Relaxed crystal structures

HfTiGaC (P-3m1), relaxed in r2SCAN:
{"group": "P-3m1", "cell": {"a": 3.184, "c": 13.63}, "sites": [["Hf", "2d", "1/3", "2/3", 0.0932], ["Ti", "2d", "1/3", "2/3", 0.4183], ["Ga", "2d", "1/3", "2/3", 0.7394], ["C", "1a", 0, 0, 0], ["C", "1b", 0, 0, 0.5]]}

Nb3GaB4 (P-6m2), relaxed in r2SCAN:
{"group": "P-6m2", "cell": {"a": 3.109, "c": 10.782}, "sites": [["Nb", "1a", 0, 0, 0], ["Nb", "2g", 0, 0, 0.2995], ["B", "2h", "1/3", "2/3", 0.1551], ["B", "2i", "2/3", "1/3", 0.155], ["Ga", "1d", "1/3", "2/3", 0.5]]}

ScMo2GaB4 (P-6m2), relaxed in r2SCAN:
{"group": "P-6m2", "cell": {"a": 3.052, "c": 10.803}, "sites": [["Sc", "1a", 0, 0, 0], ["Mo", "2g", 0, 0, 0.306], ["B", "2h", "1/3", "2/3", 0.1659], ["B", "2i", "2/3", "1/3", 0.1656], ["Ga", "1d", "1/3", "2/3", 0.5]]}

TaNb2GaB4 (P-6m2), relaxed in r2SCAN:
{"group": "P-6m2", "cell": {"a": 3.105, "c": 10.76}, "sites": [["Ta", "1a", 0, 0, 0], ["Nb", "2g", 0, 0, 0.2988], ["B", "2h", "1/3", "2/3", 0.1539], ["B", "2i", "2/3", "1/3", 0.1537], ["Ga", "1d", "1/3", "2/3", 0.5]]}

Nb3GaB4 (R-3m), relaxed in r2SCAN:
{"group": "R-3m", "cell": {"a": 3.104, "c": 32.609}, "sites": [["Nb", "3a", 0, 0, 0], ["Nb", "6c", 0, 0, 0.0989], ["B", "6c", 0, 0, 0.3846], ["B", "6c", 0, 0, 0.2823], ["Ga", "3b", 0, 0, 0.5]]}

TaNb2GaB4 (P-6m2), relaxed in PBEsol:
{"group": "P-6m2", "cell": {"a": 3.096, "c": 10.687}, "sites": [["Ta", "1a", 0, 0, 0], ["Nb", "2g", 0, 0, 0.299], ["B", "2h", "1/3", "2/3", 0.1541], ["B", "2i", "2/3", "1/3", 0.1541], ["Ga", "1d", "1/3", "2/3", 0.5]]}

Ta3GaB4 (P-6m2), relaxed in r2SCAN:
{"group": "P-6m2", "cell": {"a": 3.094, "c": 10.726}, "sites": [["Ta", "1a", 0, 0, 0], ["Ta", "2g", 0, 0, 0.3], ["B", "2h", "1/3", "2/3", 0.1548], ["B", "2i", "2/3", "1/3", 0.1547], ["Ga", "1d", "1/3", "2/3", 0.5]]}

Ti4GaN2H (P3m1), relaxed in PBEsol:
{"group": "P3m1", "cell": {"a": 2.973, "c": 11.433}, "sites": [["H", "1a", 0, 0, 0], ["Ti", "1b", "1/3", "2/3", 0.1098], ["N", "1c", "2/3", "1/3", 0.211], ["Ti", "1a", 0, 0, 0.3083], ["Ga", "1b", "1/3", "2/3", 0.4982], ["Ti", "1a", 0, 0, 0.6903], ["N", "1b", "1/3", "2/3", 0.7892], ["Ti", "1c", "2/3", "1/3", 0.8901]]}

Mo2GaAlB4 (P-6m2), relaxed in r2SCAN:
{"group": "P-6m2", "cell": {"a": 2.972, "c": 10.8}, "sites": [["Al", "1a", 0, 0, 0], ["Mo", "2g", 0, 0, 0.3016], ["B", "2h", "1/3", "2/3", 0.1523], ["B", "2i", "2/3", "1/3", 0.152], ["Ga", "1d", "1/3", "2/3", 0.5]]}

Ta2NbGaB4 (P3m1), relaxed in r2SCAN:
{"group": "P3m1", "cell": {"a": 3.099, "c": 10.744}, "sites": [["Ta", "1a", 0, 0, 0], ["Ta", "1a", 0, 0, 0.2988], ["Nb", "1a", 0, 0, 0.7001], ["B", "1b", "1/3", "2/3", 0.1542], ["B", "1c", "2/3", "1/3", 0.1541], ["B", "1b", "1/3", "2/3", 0.8456], ["B", "1c", "2/3", "1/3", 0.8457], ["Ga", "1b", "1/3", "2/3", 0.4995]]}

Nb3GaB4 (Pmmm), relaxed in r2SCAN:
{"group": "Pmmm", "cell": {"a": 3.315, "b": 3.11, "c": 8.481}, "sites": [["Nb", "1a", 0, 0, 0], ["Nb", "2r", 0, 0.5, 0.3086], ["B", "2t", 0.5, 0.5, 0.1091], ["B", "2s", 0.5, 0, 0.214], ["Ga", "1d", 0.5, 0, 0.5]]}

ScMo2GaB4 (Pmmm), relaxed in r2SCAN:
{"group": "Pmmm", "cell": {"a": 3.254, "b": 3.087, "c": 8.384}, "sites": [["Sc", "1a", 0, 0, 0], ["Mo", "2r", 0, 0.5, 0.3106], ["B", "2t", 0.5, 0.5, 0.1133], ["B", "2s", 0.5, 0, 0.2195], ["Ga", "1d", 0.5, 0, 0.5]]}

RuBe2Ga (Fm-3m), relaxed in r2SCAN:
{"group": "Fm-3m", "cell": {"a": 5.576}, "sites": [["Ru", "4a", 0, 0, 0], ["Ga", "4b", 0.5, 0.5, 0.5], ["Be", "8c", 0.25, 0.25, 0.25]]}

Ta3GaB4 (P-6m2), relaxed in r2SCAN:
{"group": "P-6m2", "cell": {"a": 3.099, "c": 21.389}, "sites": [["B", "1c", "1/3", "2/3", 0], ["B", "1e", "2/3", "1/3", 0], ["Ta", "2g", 0, 0, 0.0728], ["Ga", "2h", "1/3", "2/3", 0.173], ["Ta", "2g", 0, 0, 0.2733], ["B", "2h", "1/3", "2/3", 0.3455], ["B", "2i", "2/3", "1/3", 0.3457], ["Ta", "2g", 0, 0, 0.4234], ["B", "1d", "1/3", "2/3", 0.5], ["B", "1f", "2/3", "1/3", 0.5]]}

Ta3GaB4 (Pmmn), relaxed in r2SCAN:
{"group": "Pmmn", "origin": 2, "cell": {"a": 3.294, "b": 3.117, "c": 16.941}, "sites": [["Ta", "2a", 0.25, 0.25, 0.2071], ["Ta", "2b", 0.25, 0.75, 0.0534], ["Ta", "2b", 0.25, 0.75, 0.3618], ["B", "2a", 0.25, 0.25, 0.8462], ["B", "2a", 0.25, 0.25, 0.7384], ["B", "2b", 0.25, 0.75, 0.9032], ["B", "2b", 0.25, 0.75, 0.6857], ["Ga", "2b", 0.25, 0.75, 0.5407]]}

Ta3GaB4 (Pmmm), relaxed in r2SCAN:
{"group": "Pmmm", "cell": {"a": 3.317, "b": 3.105, "c": 8.378}, "sites": [["Ta", "1a", 0, 0, 0], ["Ta", "2r", 0, 0.5, 0.311], ["B", "2t", 0.5, 0.5, 0.1096], ["B", "2s", 0.5, 0, 0.2169], ["Ga", "1d", 0.5, 0, 0.5]]}
